Relaxed structures from a DFT study of an adlayer of CN on Rh(111)

They can include metastable forms and reference structures, such as a clean host or a free molecule. Learned potentials proposed many of the starting structures, and made any amorphous part.

A slab (C6N6Rh64), relaxed in rev-vdW-DF2 with the first 32 atoms held:
76
Lattice="10.7803 0 0 -5.3901 9.336 0 0 0 22.5" pbc="T T F"
Rh 0 1.556 6
Rh 2.695 1.556 6
Rh 5.39 1.556 6
Rh 8.085 1.556 6
Rh -1.347 3.89 6
Rh 1.347 3.89 6
Rh 4.043 3.89 6
Rh 6.738 3.89 6
Rh -2.695 6.224 6
Rh 0 6.224 6
Rh 2.695 6.224 6
Rh 5.39 6.224 6
Rh -4.043 8.558 6
Rh -1.348 8.558 6
Rh 1.348 8.558 6
Rh 4.043 8.558 6
Rh 1.347 0.778 8.2
Rh 4.043 0.778 8.2
Rh 6.738 0.778 8.2
Rh 9.433 0.778 8.2
Rh 0 3.112 8.2
Rh 2.695 3.112 8.2
Rh 5.39 3.112 8.2
Rh 8.085 3.112 8.2
Rh -1.347 5.446 8.2
Rh 1.347 5.446 8.2
Rh 4.043 5.446 8.2
Rh 6.738 5.446 8.2
Rh -2.695 7.78 8.2
Rh 0 7.78 8.2
Rh 2.695 7.78 8.2
Rh 5.39 7.78 8.2
Rh 4.034 7.003 10.348
Rh -0.004 0.016 10.37
Rh 2.694 0.003 10.364
Rh 5.397 0.009 10.372
Rh 8.078 0.002 10.407
Rh 1.352 2.334 10.396
Rh 4.048 2.348 10.374
Rh 6.737 2.339 10.383
Rh 9.425 2.341 10.356
Rh -2.691 4.666 10.373
Rh -0.013 4.669 10.381
Rh 2.682 4.673 10.356
Rh 5.391 4.673 10.4
Rh -4.041 7.003 10.366
Rh -1.355 7.012 10.41
Rh 1.336 7.002 10.359
Rh 2.646 1.534 12.549
Rh 2.671 6.218 12.535
Rh 5.328 6.208 12.544
Rh 3.974 8.537 12.549
Rh 8.05 1.544 12.581
Rh 0.004 1.569 12.569
Rh 5.434 1.593 12.58
Rh -1.335 3.898 12.559
Rh 1.318 3.884 12.581
Rh 4.055 3.901 12.579
Rh 6.713 3.882 12.59
Rh -2.679 6.23 12.583
Rh -0.034 6.211 12.59
Rh -1.404 8.543 12.561
Rh -4.024 8.576 12.563
Rh 1.356 8.572 12.578
C 4.275 0.95 13.995
C 5.578 7.949 13.968
C 9.22 2.033 14.063
C 2.494 4.165 14.106
C 0.626 7.176 14.143
C 7.293 4.89 14.151
N 4.614 7.44 14.511
N 3.329 0.433 14.556
N -0.603 2.257 14.761
N 3.471 4.244 14.803
N 1.174 7.998 14.823
N -2.936 5.69 14.854

A slab (C6N6Rh64), relaxed in rev-vdW-DF2 with the first 32 atoms held:
76
Lattice="10.7803 0 0 -5.3901 9.336 0 0 0 22.5" pbc="T T F"
Rh 0 1.556 6
Rh 2.695 1.556 6
Rh 5.39 1.556 6
Rh 8.085 1.556 6
Rh -1.347 3.89 6
Rh 1.347 3.89 6
Rh 4.043 3.89 6
Rh 6.738 3.89 6
Rh -2.695 6.224 6
Rh 0 6.224 6
Rh 2.695 6.224 6
Rh 5.39 6.224 6
Rh -4.043 8.558 6
Rh -1.348 8.558 6
Rh 1.348 8.558 6
Rh 4.043 8.558 6
Rh 1.347 0.778 8.2
Rh 4.043 0.778 8.2
Rh 6.738 0.778 8.2
Rh 9.433 0.778 8.2
Rh 0 3.112 8.2
Rh 2.695 3.112 8.2
Rh 5.39 3.112 8.2
Rh 8.085 3.112 8.2
Rh -1.347 5.446 8.2
Rh 1.347 5.446 8.2
Rh 4.043 5.446 8.2
Rh 6.738 5.446 8.2
Rh -2.695 7.78 8.2
Rh 0 7.78 8.2
Rh 2.695 7.78 8.2
Rh 5.39 7.78 8.2
Rh 0 0.006 10.356
Rh 2.704 0.006 10.401
Rh 5.392 0.014 10.361
Rh 8.092 0.003 10.385
Rh -1.352 2.346 10.365
Rh 1.349 2.342 10.383
Rh 4.049 2.335 10.362
Rh 6.734 2.332 10.413
Rh -0.007 4.664 10.355
Rh 2.687 4.666 10.351
Rh 5.391 4.674 10.389
Rh 8.082 4.665 10.363
Rh -4.043 7.008 10.353
Rh -1.342 6.999 10.387
Rh 1.337 7.005 10.352
Rh 4.044 7.005 10.354
Rh 1.302 3.866 12.545
Rh -0.054 6.206 12.546
Rh 2.704 6.231 12.538
Rh 0.009 1.546 12.568
Rh 2.622 1.542 12.564
Rh 8.047 1.509 12.553
Rh 4.029 3.911 12.561
Rh 6.666 3.89 12.559
Rh -2.706 6.243 12.563
Rh 5.328 6.198 12.556
Rh -1.401 8.514 12.557
Rh 1.356 8.544 12.566
Rh 3.982 8.53 12.555
Rh -4.015 8.576 12.567
Rh -1.374 3.881 12.722
Rh 5.388 1.556 12.754
C 9.48 2.25 13.991
C 4.021 2.38 13.988
C -2.729 4.727 13.985
C 1.575 5.601 13.985
C 5.632 7.932 13.992
C 0.032 9.267 13.99
N 0.687 5.115 14.647
N 4.7 7.396 14.559
N 8.783 1.593 14.74
N 3.061 2.236 14.723
N 7.114 4.54 14.737
N -0.637 8.565 14.727

A slab (C6N6Rh64), relaxed in rev-vdW-DF2 with the first 32 atoms held:
76
Lattice="10.7803 0 0 -5.3901 9.336 0 0 0 22.5" pbc="T T F"
Rh 0 1.556 6
Rh 2.695 1.556 6
Rh 5.39 1.556 6
Rh 8.085 1.556 6
Rh -1.347 3.89 6
Rh 1.347 3.89 6
Rh 4.043 3.89 6
Rh 6.738 3.89 6
Rh -2.695 6.224 6
Rh 0 6.224 6
Rh 2.695 6.224 6
Rh 5.39 6.224 6
Rh -4.043 8.558 6
Rh -1.348 8.558 6
Rh 1.348 8.558 6
Rh 4.043 8.558 6
Rh 1.347 0.778 8.2
Rh 4.043 0.778 8.2
Rh 6.738 0.778 8.2
Rh 9.433 0.778 8.2
Rh 0 3.112 8.2
Rh 2.695 3.112 8.2
Rh 5.39 3.112 8.2
Rh 8.085 3.112 8.2
Rh -1.347 5.446 8.2
Rh 1.347 5.446 8.2
Rh 4.043 5.446 8.2
Rh 6.738 5.446 8.2
Rh -2.695 7.78 8.2
Rh 0 7.78 8.2
Rh 2.695 7.78 8.2
Rh 5.39 7.78 8.2
Rh 1.334 6.994 10.346
Rh 1.349 2.33 10.395
Rh 4.032 2.334 10.365
Rh 6.733 2.329 10.399
Rh 9.419 2.334 10.359
Rh -0.017 4.657 10.421
Rh 2.691 4.666 10.37
Rh 5.385 4.657 10.414
Rh 8.069 4.669 10.351
Rh -1.357 7.01 10.39
Rh 4.052 6.999 10.38
Rh 6.729 6.998 10.37
Rh -2.71 9.332 10.374
Rh -0.019 9.334 10.356
Rh 2.675 9.328 10.366
Rh 5.376 9.334 10.361
Rh 3.982 8.536 12.544
Rh 2.622 1.509 12.563
Rh 8.002 1.52 12.556
Rh 0.002 1.58 12.578
Rh 5.402 1.551 12.573
Rh 6.685 3.844 12.572
Rh -1.369 3.881 12.57
Rh 1.28 3.866 12.575
Rh 4.035 3.886 12.615
Rh -2.714 6.225 12.575
Rh -0.054 6.22 12.56
Rh 2.684 6.212 12.574
Rh 5.327 6.178 12.569
Rh -4.068 8.539 12.593
Rh -1.424 8.513 12.562
Rh 1.315 8.544 12.551
C 4.32 0.845 14.011
C 9.614 0.995 14.005
C -2.726 4.896 13.997
C 1.51 6.848 13.997
C 2.832 3.678 14.13
C 5.915 7.624 14.118
N 3.448 0.252 14.609
N 8.651 0.517 14.569
N 7.829 3.883 14.63
N 0.532 7.088 14.672
N 1.855 3.586 14.822
N 5.367 6.837 14.839

A slab (C7N7Rh64), relaxed in rev-vdW-DF2 with the first 32 atoms held:
78
Lattice="10.7803 0 0 -5.3901 9.336 0 0 0 22.5" pbc="T T F"
Rh 0 1.556 6
Rh 2.695 1.556 6
Rh 5.39 1.556 6
Rh 8.085 1.556 6
Rh -1.347 3.89 6
Rh 1.347 3.89 6
Rh 4.043 3.89 6
Rh 6.738 3.89 6
Rh -2.695 6.224 6
Rh 0 6.224 6
Rh 2.695 6.224 6
Rh 5.39 6.224 6
Rh -4.043 8.558 6
Rh -1.348 8.558 6
Rh 1.348 8.558 6
Rh 4.043 8.558 6
Rh 1.347 0.778 8.2
Rh 4.043 0.778 8.2
Rh 6.738 0.778 8.2
Rh 9.433 0.778 8.2
Rh 0 3.112 8.2
Rh 2.695 3.112 8.2
Rh 5.39 3.112 8.2
Rh 8.085 3.112 8.2
Rh -1.347 5.446 8.2
Rh 1.347 5.446 8.2
Rh 4.043 5.446 8.2
Rh 6.738 5.446 8.2
Rh -2.695 7.78 8.2
Rh 0 7.78 8.2
Rh 2.695 7.78 8.2
Rh 5.39 7.78 8.2
Rh -0.003 0.006 10.358
Rh 2.689 0.002 10.365
Rh 5.389 0.007 10.352
Rh -1.344 2.341 10.364
Rh 1.349 2.331 10.384
Rh 4.047 2.347 10.357
Rh 6.741 2.338 10.352
Rh -2.699 4.684 10.385
Rh -0.009 4.672 10.366
Rh 2.684 4.661 10.384
Rh 5.382 4.673 10.4
Rh -1.349 7.015 10.367
Rh 1.34 6.998 10.393
Rh 4.028 7.011 10.383
Rh 6.717 7.009 10.359
Rh 2.697 9.329 10.387
Rh 2.651 1.521 12.535
Rh -2.687 6.227 12.545
Rh -1.359 8.581 12.542
Rh 1.363 8.63 12.548
Rh 0.015 1.538 12.592
Rh 5.389 1.57 12.572
Rh 8.068 1.557 12.578
Rh 1.338 3.845 12.552
Rh -1.36 3.887 12.557
Rh 6.751 3.918 12.55
Rh 2.652 6.255 12.554
Rh -4.038 8.563 12.56
Rh 3.996 8.567 12.565
Rh 4.036 3.89 12.661
Rh -0.022 6.218 12.705
Rh 5.388 6.224 12.683
C 4.034 2.306 13.967
C 0.03 4.726 14.02
C 4.01 5.49 14.03
C 6.706 6.957 14
C 0.035 7.732 13.995
C 7.662 2.687 14.121
C 10.207 0.531 14.155
N 3.287 1.712 14.722
N 0.542 8.534 14.746
N 0.503 3.946 14.813
N 3.158 5.904 14.784
N -3.141 6.869 14.769
N 7.221 3.525 14.855
N 4.345 9.044 14.884

A slab (C7N7Rh64), relaxed in rev-vdW-DF2 with the first 32 atoms held:
78
Lattice="10.7803 0 0 -5.3901 9.336 0 0 0 22.5" pbc="T T F"
Rh 0 1.556 6
Rh 2.695 1.556 6
Rh 5.39 1.556 6
Rh 8.085 1.556 6
Rh -1.347 3.89 6
Rh 1.347 3.89 6
Rh 4.043 3.89 6
Rh 6.738 3.89 6
Rh -2.695 6.224 6
Rh 0 6.224 6
Rh 2.695 6.224 6
Rh 5.39 6.224 6
Rh -4.043 8.558 6
Rh -1.348 8.558 6
Rh 1.348 8.558 6
Rh 4.043 8.558 6
Rh 1.347 0.778 8.2
Rh 4.043 0.778 8.2
Rh 6.738 0.778 8.2
Rh 9.433 0.778 8.2
Rh 0 3.112 8.2
Rh 2.695 3.112 8.2
Rh 5.39 3.112 8.2
Rh 8.085 3.112 8.2
Rh -1.347 5.446 8.2
Rh 1.347 5.446 8.2
Rh 4.043 5.446 8.2
Rh 6.738 5.446 8.2
Rh -2.695 7.78 8.2
Rh 0 7.78 8.2
Rh 2.695 7.78 8.2
Rh 5.39 7.78 8.2
Rh 0.003 0.014 10.37
Rh 5.388 0.001 10.368
Rh 8.076 0.007 10.389
Rh 1.346 2.339 10.394
Rh 4.044 2.337 10.366
Rh 6.738 2.331 10.368
Rh 9.425 2.336 10.365
Rh -0.016 4.671 10.371
Rh 2.686 4.669 10.371
Rh 5.399 4.67 10.377
Rh 8.076 4.676 10.397
Rh -1.348 7.008 10.364
Rh 1.353 6.995 10.372
Rh 4.04 7.023 10.368
Rh 6.73 7.005 10.392
Rh -2.693 9.332 10.372
Rh 0 1.586 12.55
Rh 4.034 3.864 12.548
Rh 2.707 6.268 12.546
Rh 5.39 6.264 12.547
Rh -1.351 8.554 12.55
Rh 2.679 1.581 12.556
Rh 5.39 1.562 12.574
Rh 8.051 1.562 12.604
Rh -1.343 3.921 12.585
Rh 1.377 3.899 12.565
Rh 6.74 3.931 12.569
Rh -2.667 6.189 12.562
Rh 0.022 6.23 12.578
Rh 1.366 8.585 12.564
Rh 3.992 8.601 12.557
Rh -4.062 8.589 12.725
C 4.052 5.159 13.996
C -5.351 9.315 14.042
C 4.207 1.312 14.111
C -0.152 3.729 14.126
C 0.553 7.276 14.138
C -2.984 7.664 14.08
C 7.458 2.592 14.157
N 4.136 6.216 14.583
N 0.805 3.686 14.846
N 1.013 8.128 14.845
N 10.004 0.185 14.902
N 3.28 1.296 14.869
N 6.985 3.429 14.871
N -2.549 6.88 14.878

A slab (C7N7Rh64), relaxed in rev-vdW-DF2 with the first 32 atoms held:
78
Lattice="10.7803 0 0 -5.3901 9.336 0 0 0 22.5" pbc="T T F"
Rh 0 1.556 6
Rh 2.695 1.556 6
Rh 5.39 1.556 6
Rh 8.085 1.556 6
Rh -1.347 3.89 6
Rh 1.347 3.89 6
Rh 4.043 3.89 6
Rh 6.738 3.89 6
Rh -2.695 6.224 6
Rh 0 6.224 6
Rh 2.695 6.224 6
Rh 5.39 6.224 6
Rh -4.043 8.558 6
Rh -1.348 8.558 6
Rh 1.348 8.558 6
Rh 4.043 8.558 6
Rh 1.347 0.778 8.2
Rh 4.043 0.778 8.2
Rh 6.738 0.778 8.2
Rh 9.433 0.778 8.2
Rh 0 3.112 8.2
Rh 2.695 3.112 8.2
Rh 5.39 3.112 8.2
Rh 8.085 3.112 8.2
Rh -1.347 5.446 8.2
Rh 1.347 5.446 8.2
Rh 4.043 5.446 8.2
Rh 6.738 5.446 8.2
Rh -2.695 7.78 8.2
Rh 0 7.78 8.2
Rh 2.695 7.78 8.2
Rh 5.39 7.78 8.2
Rh 6.741 2.333 10.348
Rh 0.004 0.008 10.364
Rh 5.384 0.006 10.357
Rh -1.342 2.337 10.356
Rh 1.352 2.328 10.379
Rh 4.051 2.348 10.356
Rh -2.702 4.68 10.382
Rh -0.011 4.678 10.366
Rh 2.685 4.666 10.381
Rh 5.391 4.672 10.382
Rh -4.049 7.018 10.375
Rh -1.352 7.013 10.367
Rh 1.338 6.998 10.391
Rh 4.032 7.016 10.376
Rh -2.696 9.334 10.384
Rh 2.693 9.332 10.385
Rh 2.671 1.556 12.544
Rh -1.365 3.887 12.546
Rh 1.354 3.853 12.547
Rh 2.66 6.25 12.548
Rh 1.356 8.639 12.541
Rh 8.077 1.55 12.574
Rh 0.003 1.568 12.557
Rh 5.39 1.573 12.573
Rh 4.045 3.906 12.649
Rh 6.747 3.926 12.557
Rh -2.712 6.202 12.556
Rh 5.406 6.211 12.562
Rh -1.346 8.587 12.56
Rh 3.976 8.57 12.553
Rh -0.013 6.213 12.72
Rh -4.046 8.568 12.723
C 4.077 2.31 13.977
C 0.027 4.702 14.008
C 4.136 5.604 14.008
C 0.147 7.673 14.03
C 5.375 9.334 13.996
C 7.735 2.712 14.106
C -3.132 7.586 14.152
N 3.298 1.782 14.745
N 3.24 5.939 14.748
N 7.281 3.553 14.832
N 0.505 3.875 14.755
N 0.527 8.547 14.768
N 4.485 9.18 14.803
N -2.732 6.849 15.002

A slab (C7N7Rh64), relaxed in rev-vdW-DF2 with the first 32 atoms held:
78
Lattice="10.7803 0 0 -5.3901 9.336 0 0 0 22.5" pbc="T T F"
Rh 0 1.556 6
Rh 2.695 1.556 6
Rh 5.39 1.556 6
Rh 8.085 1.556 6
Rh -1.347 3.89 6
Rh 1.347 3.89 6
Rh 4.043 3.89 6
Rh 6.738 3.89 6
Rh -2.695 6.224 6
Rh 0 6.224 6
Rh 2.695 6.224 6
Rh 5.39 6.224 6
Rh -4.043 8.558 6
Rh -1.348 8.558 6
Rh 1.348 8.558 6
Rh 4.043 8.558 6
Rh 1.347 0.778 8.2
Rh 4.043 0.778 8.2
Rh 6.738 0.778 8.2
Rh 9.433 0.778 8.2
Rh 0 3.112 8.2
Rh 2.695 3.112 8.2
Rh 5.39 3.112 8.2
Rh 8.085 3.112 8.2
Rh -1.347 5.446 8.2
Rh 1.347 5.446 8.2
Rh 4.043 5.446 8.2
Rh 6.738 5.446 8.2
Rh -2.695 7.78 8.2
Rh 0 7.78 8.2
Rh 2.695 7.78 8.2
Rh 5.39 7.78 8.2
Rh 0 0.003 10.363
Rh 2.697 0 10.376
Rh 5.385 0.006 10.355
Rh 1.334 2.348 10.382
Rh 4.044 2.346 10.35
Rh 6.741 2.327 10.366
Rh 9.426 2.338 10.386
Rh 0.005 4.673 10.376
Rh 2.693 4.675 10.372
Rh 5.392 4.671 10.365
Rh 8.079 4.67 10.414
Rh -1.345 6.993 10.375
Rh 1.349 6.999 10.378
Rh 4.037 7.008 10.359
Rh 6.737 7 10.363
Rh 2.695 9.33 10.379
Rh 0.062 1.521 12.545
Rh 2.74 1.506 12.535
Rh -1.399 3.876 12.544
Rh 4.046 3.899 12.548
Rh 1.348 8.593 12.53
Rh 4.049 8.555 12.545
Rh 5.375 1.563 12.565
Rh 6.709 3.942 12.553
Rh -2.724 6.193 12.582
Rh 5.379 6.232 12.579
Rh 2.683 6.258 12.56
Rh -4.035 8.573 12.573
Rh -1.34 8.587 12.553
Rh 8.068 1.544 12.722
Rh 1.347 3.9 12.678
Rh -0.011 6.21 12.675
C 9.389 0.877 14.037
C 6.794 2.373 14.005
C 2.617 3.091 13.999
C -0.053 4.602 14.02
C 0.1 7.646 14.027
C 4.224 6.325 14.144
C -3.304 7.666 14.132
N 2.974 2.223 14.76
N 6.369 3.231 14.751
N -0.881 4.134 14.776
N 0.448 8.5 14.801
N 10.269 0.797 14.854
N 3.261 6.391 14.855
N -2.847 6.84 14.868

A slab (C8N8Rh64), relaxed in rev-vdW-DF2 with the first 32 atoms held:
80
Lattice="10.7803 0 0 -5.3901 9.336 0 0 0 22.5" pbc="T T F"
Rh 0 1.556 6
Rh 2.695 1.556 6
Rh 5.39 1.556 6
Rh 8.085 1.556 6
Rh -1.347 3.89 6
Rh 1.347 3.89 6
Rh 4.043 3.89 6
Rh 6.738 3.89 6
Rh -2.695 6.224 6
Rh 0 6.224 6
Rh 2.695 6.224 6
Rh 5.39 6.224 6
Rh -4.043 8.558 6
Rh -1.348 8.558 6
Rh 1.348 8.558 6
Rh 4.043 8.558 6
Rh 1.347 0.778 8.2
Rh 4.043 0.778 8.2
Rh 6.738 0.778 8.2
Rh 9.433 0.778 8.2
Rh 0 3.112 8.2
Rh 2.695 3.112 8.2
Rh 5.39 3.112 8.2
Rh 8.085 3.112 8.2
Rh -1.347 5.446 8.2
Rh 1.347 5.446 8.2
Rh 4.043 5.446 8.2
Rh 6.738 5.446 8.2
Rh -2.695 7.78 8.2
Rh 0 7.78 8.2
Rh 2.695 7.78 8.2
Rh 5.39 7.78 8.2
Rh 2.685 0.006 10.396
Rh 5.385 0.01 10.366
Rh 8.073 0.007 10.363
Rh 10.769 0 10.366
Rh 1.342 2.344 10.366
Rh 4.031 2.341 10.363
Rh 6.727 2.334 10.366
Rh 9.422 2.34 10.396
Rh -2.701 4.678 10.366
Rh -0.012 4.675 10.363
Rh 2.684 4.668 10.366
Rh 5.38 4.674 10.396
Rh -1.359 7.002 10.366
Rh 1.337 7.008 10.396
Rh 4.037 7.012 10.366
Rh 6.726 7.009 10.363
Rh 5.404 1.548 12.548
Rh -0.011 1.563 12.536
Rh 1.361 3.882 12.548
Rh 6.726 3.896 12.536
Rh -2.681 6.216 12.548
Rh 2.684 6.231 12.536
Rh -1.359 8.564 12.536
Rh 4.056 8.55 12.548
Rh 2.703 1.551 12.633
Rh 8.093 1.551 12.633
Rh -1.339 3.885 12.634
Rh 4.051 3.885 12.634
Rh 0.008 6.219 12.633
Rh 5.398 6.219 12.633
Rh -4.035 8.553 12.634
Rh 1.356 8.553 12.634
C 1.342 0.781 14.021
C 4.054 2.329 14.014
C 8.081 3.117 14.021
C 0.011 4.662 14.015
C 4.037 5.45 14.021
C -4.031 6.997 14.014
C -0.005 7.785 14.021
C 2.706 9.33 14.015
N 0.567 1.23 14.829
N 4.845 1.87 14.808
N 7.303 3.561 14.829
N 0.804 4.205 14.809
N 3.262 5.897 14.829
N -3.241 6.537 14.808
N -0.782 8.229 14.829
N 3.499 8.873 14.808

A slab (C8N8Rh64), relaxed in rev-vdW-DF2 with the first 32 atoms held:
80
Lattice="10.7803 0 0 -5.3901 9.336 0 0 0 22.5" pbc="T T F"
Rh 0 1.556 6
Rh 2.695 1.556 6
Rh 5.39 1.556 6
Rh 8.085 1.556 6
Rh -1.347 3.89 6
Rh 1.347 3.89 6
Rh 4.043 3.89 6
Rh 6.738 3.89 6
Rh -2.695 6.224 6
Rh 0 6.224 6
Rh 2.695 6.224 6
Rh 5.39 6.224 6
Rh -4.043 8.558 6
Rh -1.348 8.558 6
Rh 1.348 8.558 6
Rh 4.043 8.558 6
Rh 1.347 0.778 8.2
Rh 4.043 0.778 8.2
Rh 6.738 0.778 8.2
Rh 9.433 0.778 8.2
Rh 0 3.112 8.2
Rh 2.695 3.112 8.2
Rh 5.39 3.112 8.2
Rh 8.085 3.112 8.2
Rh -1.347 5.446 8.2
Rh 1.347 5.446 8.2
Rh 4.043 5.446 8.2
Rh 6.738 5.446 8.2
Rh -2.695 7.78 8.2
Rh 0 7.78 8.2
Rh 2.695 7.78 8.2
Rh 5.39 7.78 8.2
Rh 2.685 0.006 10.395
Rh 5.385 0.009 10.366
Rh 8.074 0.007 10.362
Rh 10.77 0 10.366
Rh 1.342 2.345 10.366
Rh 4.031 2.34 10.362
Rh 6.726 2.334 10.366
Rh 9.423 2.34 10.395
Rh -2.7 4.677 10.366
Rh -0.011 4.675 10.362
Rh 2.684 4.668 10.366
Rh 5.38 4.674 10.395
Rh -1.359 7.002 10.366
Rh 1.337 7.008 10.395
Rh 4.037 7.012 10.366
Rh 6.726 7.008 10.362
Rh 5.403 1.547 12.547
Rh -0.011 1.565 12.536
Rh 1.361 3.884 12.548
Rh 6.725 3.896 12.536
Rh -2.683 6.215 12.548
Rh 2.684 6.232 12.535
Rh -1.36 8.563 12.536
Rh 4.057 8.552 12.548
Rh 2.702 1.553 12.631
Rh 8.091 1.552 12.63
Rh -1.339 3.885 12.635
Rh 4.052 3.885 12.635
Rh 0.006 6.22 12.631
Rh 5.397 6.221 12.63
Rh -4.034 8.553 12.635
Rh 1.356 8.553 12.635
C 1.338 0.774 14.02
C 4.056 2.331 14.014
C 8.085 3.122 14.02
C 0.009 4.659 14.014
C 4.033 5.441 14.02
C -4.03 6.998 14.014
C 0 7.791 14.02
C 2.705 9.327 14.014
N 0.57 1.238 14.826
N 4.842 1.865 14.808
N 7.299 3.554 14.828
N 0.808 4.211 14.806
N 3.266 5.906 14.827
N -3.244 6.533 14.809
N -0.786 8.223 14.827
N 3.504 8.877 14.805

A slab (C8N8Rh64), relaxed in rev-vdW-DF2 with the first 32 atoms held:
80
Lattice="10.7803 0 0 -5.3901 9.336 0 0 0 22.5" pbc="T T F"
Rh 0 1.556 6
Rh 2.695 1.556 6
Rh 5.39 1.556 6
Rh 8.085 1.556 6
Rh -1.347 3.89 6
Rh 1.347 3.89 6
Rh 4.043 3.89 6
Rh 6.738 3.89 6
Rh -2.695 6.224 6
Rh 0 6.224 6
Rh 2.695 6.224 6
Rh 5.39 6.224 6
Rh -4.043 8.558 6
Rh -1.348 8.558 6
Rh 1.348 8.558 6
Rh 4.043 8.558 6
Rh 1.347 0.778 8.2
Rh 4.043 0.778 8.2
Rh 6.738 0.778 8.2
Rh 9.433 0.778 8.2
Rh 0 3.112 8.2
Rh 2.695 3.112 8.2
Rh 5.39 3.112 8.2
Rh 8.085 3.112 8.2
Rh -1.347 5.446 8.2
Rh 1.347 5.446 8.2
Rh 4.043 5.446 8.2
Rh 6.738 5.446 8.2
Rh -2.695 7.78 8.2
Rh 0 7.78 8.2
Rh 2.695 7.78 8.2
Rh 5.39 7.78 8.2
Rh 2.685 0.006 10.395
Rh 5.385 0.01 10.366
Rh 8.074 0.007 10.362
Rh 10.769 0 10.366
Rh 1.342 2.344 10.366
Rh 4.031 2.341 10.362
Rh 6.727 2.334 10.366
Rh 9.423 2.34 10.395
Rh -2.701 4.678 10.366
Rh -0.012 4.675 10.362
Rh 2.684 4.668 10.366
Rh 5.38 4.674 10.396
Rh -1.359 7.002 10.365
Rh 1.337 7.008 10.396
Rh 4.037 7.012 10.366
Rh 6.726 7.009 10.362
Rh 5.404 1.548 12.548
Rh -0.011 1.562 12.535
Rh 1.362 3.882 12.548
Rh 6.726 3.897 12.536
Rh -2.681 6.216 12.548
Rh 2.684 6.231 12.535
Rh -1.359 8.565 12.535
Rh 4.057 8.55 12.548
Rh 2.703 1.552 12.633
Rh 8.093 1.551 12.633
Rh -1.339 3.885 12.633
Rh 4.051 3.885 12.633
Rh 0.008 6.219 12.633
Rh 5.398 6.22 12.633
Rh -4.035 8.553 12.633
Rh 1.356 8.553 12.633
C 1.343 0.781 14.02
C 4.054 2.328 14.014
C 8.08 3.115 14.02
C 0.012 4.662 14.014
C 4.038 5.449 14.02
C -4.032 6.995 14.014
C -0.005 7.783 14.02
C 2.706 9.329 14.014
N 0.563 1.231 14.823
N 4.845 1.87 14.809
N 7.303 3.563 14.826
N 0.803 4.204 14.808
N 3.259 5.898 14.825
N -3.24 6.539 14.809
N -0.783 8.232 14.826
N 3.498 8.873 14.808

A slab (C8N8Rh64), relaxed in rev-vdW-DF2 with the first 32 atoms held:
80
Lattice="10.7803 0 0 -5.3901 9.336 0 0 0 22.5" pbc="T T F"
Rh 0 1.556 6
Rh 2.695 1.556 6
Rh 5.39 1.556 6
Rh 8.085 1.556 6
Rh -1.347 3.89 6
Rh 1.347 3.89 6
Rh 4.043 3.89 6
Rh 6.738 3.89 6
Rh -2.695 6.224 6
Rh 0 6.224 6
Rh 2.695 6.224 6
Rh 5.39 6.224 6
Rh -4.043 8.558 6
Rh -1.348 8.558 6
Rh 1.348 8.558 6
Rh 4.043 8.558 6
Rh 1.347 0.778 8.2
Rh 4.043 0.778 8.2
Rh 6.738 0.778 8.2
Rh 9.433 0.778 8.2
Rh 0 3.112 8.2
Rh 2.695 3.112 8.2
Rh 5.39 3.112 8.2
Rh 8.085 3.112 8.2
Rh -1.347 5.446 8.2
Rh 1.347 5.446 8.2
Rh 4.043 5.446 8.2
Rh 6.738 5.446 8.2
Rh -2.695 7.78 8.2
Rh 0 7.78 8.2
Rh 2.695 7.78 8.2
Rh 5.39 7.78 8.2
Rh 2.684 0.005 10.38
Rh 5.389 0.011 10.361
Rh 8.068 0.009 10.37
Rh 1.344 2.341 10.365
Rh 4.032 2.343 10.362
Rh 6.728 2.338 10.367
Rh 9.423 2.34 10.399
Rh -2.694 4.677 10.379
Rh -0.013 4.676 10.385
Rh 2.689 4.669 10.366
Rh 5.385 4.67 10.399
Rh -1.355 7.004 10.36
Rh 1.349 7.003 10.368
Rh 4.043 7.006 10.363
Rh 6.73 7.003 10.359
Rh 5.381 9.334 10.368
Rh -0.007 1.543 12.531
Rh 5.413 1.538 12.544
Rh 6.725 3.906 12.536
Rh 2.702 6.213 12.533
Rh -1.332 8.562 12.536
Rh 2.713 1.536 12.631
Rh 1.375 3.893 12.557
Rh 4.042 3.879 12.632
Rh -2.654 6.218 12.551
Rh 0.045 6.202 12.559
Rh 5.4 6.224 12.641
Rh -4.027 8.547 12.599
Rh 1.379 8.541 12.588
Rh 4.059 8.541 12.552
Rh 8.095 1.551 12.663
Rh -1.316 3.896 12.713
C 8.161 0.072 14.021
C 1.387 0.802 14.023
C 4.07 2.318 14.009
C 8.023 3.11 14.03
C 6.734 6.941 14.006
C -0.31 7.853 14.039
C 4.059 5.455 14.07
C -0.029 4.125 14.163
N 4.834 1.797 14.793
N 7.243 3.594 14.816
N -3.189 6.642 14.806
N 0.311 7.202 14.832
N 3.44 8.759 14.793
N 0.632 1.065 14.919
N 0.911 4.051 14.9
N 3.67 5.628 15.185
